Relaxed point defects in InAlAs2 (I-42d)

Each is one defect in a periodic cell, named by the atoms that it adds and removes. Nearby atoms may have rearranged, and its site needn't be the most stable one. Unless it was free, the lattice is the bulk crystal's, which may come from another functional.

One In vacancy (Al16As32In15, net moment 3 μB), relaxed in r2SCAN:
63
Lattice="-11.7817 0 0 0 -11.7817 0 17.6725 17.6725 11.7308" pbc="T T T"
Al -2.922 -8.854 0.021
In -5.891 -5.891 0
In 0 -5.891 0.001
Al -8.86 -2.928 0.021
In -5.891 0 -0.001
As -1.581 -1.421 1.39
As 1.581 1.421 1.39
As -7.531 -7.38 1.466
As -1.625 -7.357 1.475
As -4.25 -4.401 1.466
As 1.625 -4.424 1.475
As -7.509 -1.476 1.473
As -4.273 1.476 1.473
Al -2.937 -5.88 2.936
Al 2.937 -5.901 2.936
In -5.886 -2.944 2.94
In -0.002 -2.902 2.888
Al -2.918 0 2.899
Al 2.918 0 2.899
In -5.895 2.944 2.94
In 0.002 2.902 2.888
As 4.419 -4.58 4.396
As -1.46 -4.548 4.39
As -4.399 -1.315 4.393
As 1.475 -1.318 4.396
As -1.475 1.318 4.396
As 4.399 1.315 4.393
As 1.46 4.548 4.39
As -4.419 4.58 4.396
In 2.946 -2.949 5.859
Al 0 0 5.859
Al 5.891 0 5.865
In -2.946 2.949 5.859
In 2.942 2.945 5.872
Al 0 5.891 5.865
Al 5.891 5.891 5.872
In 8.84 8.837 5.872
As 1.311 1.471 7.335
As 7.206 1.491 7.338
As 4.572 4.416 7.335
As 10.438 4.431 7.341
As 1.343 7.351 7.341
As 7.209 7.366 7.335
As 4.576 10.29 7.338
As 10.471 10.31 7.335
Al 5.89 2.972 8.832
Al 11.771 2.954 8.794
In 2.989 5.893 8.843
In 8.793 5.889 8.843
Al 5.891 8.809 8.832
Al 11.792 8.828 8.794
In 2.947 11.777 8.791
In 8.835 11.786 8.791
As 7.312 4.31 10.341
As 13.248 4.266 10.255
As 4.47 7.472 10.341
As 10.315 7.516 10.255
As 13.271 10.141 10.265
As 7.367 10.164 10.258
As 4.415 13.4 10.258
As 10.292 13.422 10.265
Al 8.819 8.813 11.71
Al 14.745 14.75 11.71
